Relaxed structures: P-3m1 Ta2C(0001) on P63/mmc Zr2N2S(0001)

4 cells of Ta2C(0001) on 3 of Zr2N2S(0001), with [2-1-10] along [1-100]; the film is strained by +0.8% and +0.8% in the plane and −0.4% along its normal. The learned potential PET-MAD placed the film on the substrate, for up to three pairs of terminations. DFT then relaxed up to 6 Å on each side of the interface, with the rest of the substrate held and the rest of the film rigid, and the same atoms of each slab alone.

The interface (12 C, 24 N, 12 S, 24 Ta and 24 Zr atoms), relaxed in r2SCAN+rVV10:
96
Lattice="0 6.2557 0 -5.4176 -3.1279 0 0 0 51.84" pbc="T T F"
N -3.609 -2.076 6.802
N -5.415 1.052 6.802
N -1.803 1.052 6.802
Zr -5.415 -1.035 7.34
Zr -1.804 -1.035 7.34
Zr -3.609 2.092 7.34
S -3.611 0.002 9.214
S 0 0.002 9.214
S -1.806 3.13 9.214
Zr -1.809 -1.042 11.11
Zr -3.615 2.085 11.11
Zr -0.003 2.085 11.11
N -3.612 -2.085 11.545
N -1.806 1.043 11.545
N 0 4.17 11.545
N -1.806 -1.043 13.287
N -3.612 2.085 13.287
N 0 2.085 13.287
Zr -3.612 -2.085 13.732
Zr -1.806 1.043 13.732
Zr 0 4.17 13.732
S -3.612 0 15.627
S 0 0 15.627
S -1.806 3.128 15.627
Zr -3.612 -2.085 17.521
Zr -1.806 1.043 17.521
Zr 0 4.17 17.521
N -1.806 -1.043 17.966
N -3.612 2.085 17.966
N 0 2.085 17.966
N -3.612 -2.085 19.708
N -1.806 1.043 19.708
N 0 4.17 19.708
Zr -1.806 -1.043 20.153
Zr -3.612 2.085 20.153
Zr 0 2.085 20.153
S -3.612 0 22.048
S 0 0 22.048
S -1.806 3.128 22.048
Zr -1.806 -1.043 23.942
Zr -3.612 2.085 23.942
Zr 0 2.085 23.942
N -3.612 -2.085 24.387
N -1.806 1.043 24.387
N 0 4.17 24.387
N -1.808 -1.044 26.142
N -0.002 2.087 26.143
N -3.612 2.086 26.158
Zr -3.613 -2.082 26.535
Zr -1.805 1.041 26.535
Zr -0.002 4.171 26.534
S -3.616 -0.057 28.515
S -0.058 0.034 28.516
S -1.759 3.157 28.516
Zr -5.393 1.06 30.249
Zr -1.851 1.079 30.257
Zr -3.618 4.128 30.252
N -3.629 2.085 30.685
N -1.808 -1.031 31.285
N -5.412 -1.045 31.366
Ta -3.605 -1.007 32.801
Ta -0.883 0.492 32.797
Ta -3.608 2.085 32.78
Ta -0.946 3.637 32.798
C -4.547 0.54 34.048
C -4.488 -2.585 34.05
C -1.809 -1.042 34.109
C -1.804 2.05 34.055
Ta -2.718 0.523 35.275
Ta -5.417 2.095 35.272
Ta 0 2.088 35.305
Ta -2.702 3.648 35.277
Ta -3.612 -1.039 37.713
Ta -0.903 0.525 37.713
Ta -3.612 2.089 37.713
Ta -0.903 3.653 37.713
C -4.515 -2.602 38.955
C -1.806 -1.038 38.955
C -4.515 0.526 38.955
C -1.806 2.09 38.955
Ta -5.416 -1.038 40.198
Ta -2.708 0.526 40.198
Ta -5.416 2.09 40.198
Ta -2.708 3.654 40.198
Ta -3.606 -1.039 42.611
Ta -0.897 0.525 42.611
Ta -3.606 2.089 42.611
Ta -0.897 3.653 42.611
C -4.51 -2.602 43.839
C -1.801 -1.038 43.839
C -4.51 0.526 43.839
C -1.801 2.09 43.839
Ta -5.413 -1.04 45.09
Ta -2.704 0.524 45.09
Ta -5.413 2.088 45.09
Ta -2.704 3.652 45.09

The strained slab of P-3m1 Ta2C(0001) alone (12 C and 24 Ta atoms), relaxed in r2SCAN+rVV10:
36
Lattice="0 6.2557 0 -5.4176 -3.1279 0 0 0 25.6" pbc="T T F"
Ta -3.624 -1.033 6.662
Ta -0.915 0.531 6.662
Ta -3.624 2.095 6.662
Ta -0.915 3.659 6.662
C -4.527 -2.598 7.872
C -1.819 -1.034 7.872
C -4.527 0.53 7.872
C -1.819 2.094 7.872
Ta -2.723 0.527 9.109
Ta -0.014 2.091 9.109
Ta -2.723 3.655 9.109
Ta -0.014 5.219 9.109
Ta -3.623 -1.031 11.558
Ta -0.914 0.533 11.558
Ta -3.623 2.097 11.558
Ta -0.914 3.66 11.558
C -4.526 -2.595 12.8
C -1.817 -1.031 12.8
C -4.526 0.533 12.8
C -1.817 2.097 12.8
Ta -2.719 0.534 14.043
Ta -0.01 2.098 14.043
Ta -2.719 3.661 14.043
Ta -0.01 5.225 14.043
Ta -3.617 -1.032 16.457
Ta -0.908 0.532 16.457
Ta -3.617 2.096 16.457
Ta -0.908 3.66 16.457
C -4.521 -2.595 17.684
C -1.812 -1.031 17.684
C -4.521 0.533 17.684
C -1.812 2.097 17.684
Ta -2.715 0.532 18.935
Ta -0.006 2.095 18.935
Ta -2.715 3.659 18.935
Ta -0.006 5.223 18.935
